Relaxed surfaces of SrCu2S2 (I41/amd)

Miller indices refer to the conventional cell with roughly a = 6.1 Å, c = 12.0 Å. A slab's termination, or an adsorbate's site, needn't be the most stable one. Unless it was free, the lattice is the bulk crystal's, which may come from another functional.

A (100) slab (32 Cu, 32 S and 16 Sr atoms), relaxed in r2SCAN with the first 36 atoms held:
80
Lattice="11.9842 0 0 0 12.1469 0 0 0 27.5469" pbc="T T F"
Cu 0 0 12.255
S 4.508 1.518 12.255
Sr 7.49 1.518 12.255
S 10.472 1.518 12.255
Cu 0 3.037 12.255
S 1.512 4.555 12.255
Sr 4.494 4.555 12.255
S 7.476 4.555 12.255
Cu 0 6.073 12.255
S 4.508 7.592 12.255
Sr 7.49 7.592 12.255
S 10.472 7.592 12.255
Cu 0 9.11 12.255
S 1.512 10.629 12.255
Sr 4.494 10.629 12.255
S 7.476 10.629 12.255
Cu 2.996 1.518 13.773
Cu 8.988 4.555 13.773
Cu 2.996 7.592 13.773
Cu 8.988 10.629 13.773
Cu 5.992 0 15.292
S 1.484 1.518 15.292
S 7.504 1.518 15.292
Sr 10.486 1.518 15.292
Cu 5.992 3.037 15.292
Sr 1.498 4.555 15.292
S 4.48 4.555 15.292
S 10.5 4.555 15.292
Cu 5.992 6.073 15.292
S 1.484 7.592 15.292
S 7.504 7.592 15.292
Sr 10.486 7.592 15.292
Cu 5.992 9.11 15.292
Sr 1.498 10.629 15.292
S 4.48 10.629 15.292
S 10.5 10.629 15.292
S 4.372 4.677 9.15
Cu 5.992 6.073 9.097
S 7.612 7.47 9.15
Cu 6.13 3.377 9.201
S 10.41 4.553 9.207
Cu 8.333 5.325 9.187
Cu 3.651 6.822 9.187
S 1.574 7.594 9.207
Cu 5.854 8.77 9.201
Cu 5.992 0 9.278
Sr 10.373 1.418 9.301
S 1.37 1.537 9.269
S 7.4 1.643 9.277
Sr 1.394 4.449 9.338
Sr 10.59 7.698 9.338
S 4.585 10.504 9.277
S 10.614 10.61 9.269
Sr 1.611 10.729 9.301
Cu 2.867 1.535 10.824
Cu 9.117 10.612 10.824
Cu 9.446 4.441 11.203
Cu 2.538 7.706 11.203
Cu 3.454 1.632 16.344
Cu 8.53 10.515 16.344
Cu 8.86 4.538 16.723
Cu 3.125 7.609 16.723
Sr 7.386 1.624 18.209
Sr 4.381 4.656 18.246
Sr 7.603 7.491 18.246
Sr 4.598 10.523 18.209
S 4.418 1.52 18.34
Cu 0.138 2.697 18.346
S 1.408 4.43 18.27
S 7.362 4.537 18.277
Cu 0 6.073 18.269
S 4.622 7.61 18.277
S 10.577 7.716 18.27
Cu 11.847 9.45 18.346
S 7.566 10.626 18.34
Cu 0 0 18.45
Cu 2.341 0.748 18.359
S 10.364 1.397 18.397
S 1.62 10.75 18.397
Cu 9.643 11.399 18.359

A (100) slab (16 Cu, 16 S and 8 Sr atoms), relaxed in r2SCAN with the first 20 atoms held:
40
Lattice="6.0735 0 0 0 11.9842 0 0 0 26.0286" pbc="T T F"
Cu 4.555 2.996 10.737
Cu 1.518 8.988 10.737
Cu 0 0 12.255
Cu 3.037 0 12.255
S 1.518 1.512 12.255
Sr 1.518 4.494 12.255
S 4.555 4.508 12.255
S 1.518 7.476 12.255
Sr 4.555 7.49 12.255
S 4.555 10.472 12.255
Cu 4.555 2.996 13.773
Cu 1.518 8.988 13.773
Sr 1.518 1.498 15.292
S 4.555 1.484 15.292
S 1.518 4.48 15.292
Cu 0 5.992 15.292
Cu 3.037 5.992 15.292
S 4.555 7.504 15.292
S 1.518 10.5 15.292
Sr 4.555 10.486 15.292
Cu 4.555 4.007 8.615
Cu 1.518 7.977 8.615
Cu 0 5.992 8.879
Cu 3.037 5.992 8.879
S 4.555 1.704 8.96
S 1.518 4.459 8.99
S 4.555 7.525 8.99
S 1.518 10.28 8.96
Sr 1.518 1.493 9.318
Sr 4.555 10.491 9.318
Cu 4.555 3.09 16.755
Cu 1.518 8.894 16.755
Cu 0 0 18.247
Cu 3.037 0 18.247
S 1.518 1.492 18.248
S 4.555 10.492 18.248
Sr 1.518 4.477 18.272
S 4.555 4.577 18.292
S 1.518 7.407 18.292
Sr 4.555 7.507 18.272

A (001) slab (24 Cu, 24 S and 12 Sr atoms), relaxed in r2SCAN with the first 36 atoms held:
60
Lattice="8.5892 0 0 0 8.5892 0 0 0 33.3763" pbc="T T F"
Sr 1.074 1.074 12.194
S 3.221 3.221 12.18
S 7.516 3.221 12.208
Sr 5.368 5.368 12.194
S 3.221 7.516 12.208
S 7.516 7.516 12.18
Cu 6.442 0 13.692
Cu 4.295 2.147 13.692
Cu 2.147 4.295 13.692
Cu 0 6.442 13.692
S 1.074 1.074 15.176
S 5.368 1.074 15.204
Sr 7.516 3.221 15.19
S 1.074 5.368 15.204
S 5.368 5.368 15.176
Sr 3.221 7.516 15.19
Cu 0 0 16.688
Cu 2.147 2.147 16.688
Cu 4.295 4.295 16.688
Cu 6.442 6.442 16.688
Sr 5.368 1.074 18.186
S 3.221 3.221 18.2
S 7.516 3.221 18.172
Sr 1.074 5.368 18.186
S 3.221 7.516 18.172
S 7.516 7.516 18.2
Cu 2.147 0 19.684
Cu 0 2.147 19.684
Cu 6.442 4.295 19.684
Cu 4.295 6.442 19.684
S 1.074 1.074 21.196
S 5.368 1.074 21.168
Sr 3.221 3.221 21.182
S 1.074 5.368 21.168
S 5.368 5.368 21.196
Sr 7.516 7.516 21.182
Sr 3.161 3.234 9.184
Sr 7.456 7.529 9.184
S 0.914 1.238 9.276
S 5.209 5.533 9.276
S 5.457 1.282 9.397
S 1.162 5.577 9.397
Cu 7.572 2.064 9.843
Cu 3.278 6.359 9.843
Cu 0.08 4.271 10.722
Cu 4.375 8.565 10.722
Cu 5.785 1.957 11.557
Cu 1.491 6.252 11.557
Cu 6.632 2.804 21.819
Cu 2.337 7.098 21.819
Cu 0.024 4.215 22.654
Cu 4.319 8.509 22.654
Cu 6.525 1.017 23.533
Cu 2.23 5.311 23.533
S 7.307 3.133 23.979
S 3.012 7.427 23.979
S 3.056 3.38 24.101
S 7.351 7.675 24.101
Sr 1.06 1.133 24.192
Sr 5.355 5.428 24.192

A (110) slab (12 Cu, 12 S and 6 Sr atoms), relaxed in r2SCAN with the first 12 atoms held:
30
Lattice="7.3721 0 0 -2.3686 6.9813 0 0 0 28.2838" pbc="T T F"
Cu 3.686 0 11.995
Cu 2.502 3.491 11.995
S 0.647 3.499 13.068
Sr -1.776 5.236 13.068
S 3.172 6.973 13.068
Cu 1.251 1.745 14.142
Cu 4.937 1.745 14.142
S 4.333 3.499 15.216
Sr 1.91 5.236 15.216
S -0.514 6.973 15.216
Cu 0 0 16.289
Cu -1.184 3.491 16.289
Cu 1.907 5.237 8.737
S 5.537 0.018 8.752
S 0.646 3.474 8.753
Sr 3.093 1.747 8.985
Cu -0.289 5.121 9.838
Cu 4.104 5.352 9.837
Sr 6.779 1.745 10.888
S 4.392 3.509 10.933
S -0.573 6.964 10.934
S 3.113 6.964 17.35
Sr 3.093 1.745 17.396
S 0.706 3.509 17.351
Cu 3.397 5.121 18.446
Cu 0.418 5.352 18.447
Sr -0.593 1.747 19.299
S 1.851 0.018 19.531
S 4.333 3.474 19.531
Cu 5.593 5.237 19.547

A (103) slab (32 Cu, 32 S and 16 Sr atoms), relaxed in r2SCAN with the first 34 atoms held:
80
Lattice="11.3191 0 0 3.2588 11.7016 0 0 0 28.75" pbc="T T F"
Sr 8.359 2.4 12.289
S 9.166 5.328 12.277
Sr 9.989 8.251 12.289
S 10.796 11.179 12.277
Cu 4.715 1.839 12.706
Cu 5.529 4.765 12.706
Cu 11.189 4.765 12.706
Cu 6.344 7.69 12.706
Cu 7.159 10.615 12.706
Cu 12.818 10.615 12.706
Sr 1.07 1.278 13.123
S 1.893 4.201 13.135
Sr 2.7 7.129 13.123
S 3.522 10.052 13.135
S 5.923 3.079 13.97
S 7.552 8.93 13.97
Cu 8.745 5.445 14.375
Cu 10.374 11.296 14.375
S 9.938 1.961 14.78
S 11.567 7.812 14.78
S 2.649 0.838 15.615
Sr 3.471 3.762 15.627
S 4.278 6.689 15.615
Sr 5.1 9.613 15.627
Cu 4.671 0.275 16.044
Cu 10.331 0.275 16.044
Cu 11.146 3.201 16.044
Cu 6.301 6.126 16.044
Cu 11.96 6.126 16.044
Cu 12.775 9.051 16.044
Sr 7.501 2.639 16.461
S 8.323 5.563 16.473
Sr 9.131 8.49 16.461
S 9.953 11.414 16.473
S 10.06 5.057 8.035
S 11.925 11.097 8.434
Cu 8.39 1.54 8.926
S 2.892 3.942 8.938
S 4.408 9.846 8.933
Sr 1.786 1.15 9.104
Sr 3.406 6.932 9.115
Cu 10.377 3.436 9.354
Cu 11.257 6.157 9.413
Cu 4.854 3.31 9.461
Sr 7.807 5.801 9.727
Cu 6.337 9.289 9.702
S 6.91 2.874 9.784
Sr 9.272 11.461 9.817
S 8.384 8.697 9.866
Cu 12.393 9.499 9.862
Cu 10.04 0.078 10.051
S 12.405 7.486 10.669
S 10.926 1.928 10.771
Cu 3.708 10.033 10.965
Cu 2.541 4.033 11.074
S 3.528 0.597 11.407
S 5.171 6.438 11.396
S 12.333 4.443 17.343
S 13.949 10.303 17.354
Cu 2 1.007 17.676
Cu 4.092 6.708 17.785
S 4.934 3.112 17.979
S 6.714 9.255 18.081
Cu 5.82 4.962 18.699
Sr 9.848 5.281 18.933
Cu 6.727 7.242 18.888
S 10.735 8.044 18.884
S 8.95 2.166 18.966
Cu 12.782 7.452 19.048
Sr 11.312 10.941 19.023
Cu 11.006 1.729 19.289
Cu 7.862 10.585 19.337
Cu 5.483 1.604 19.396
Sr 2.755 3.89 19.646
Sr 4.394 9.81 19.635
S 1.649 1.097 19.812
Cu 7.471 3.499 19.824
S 3.392 6.895 19.817
S 7.194 5.645 20.316
S 9.059 11.684 20.715
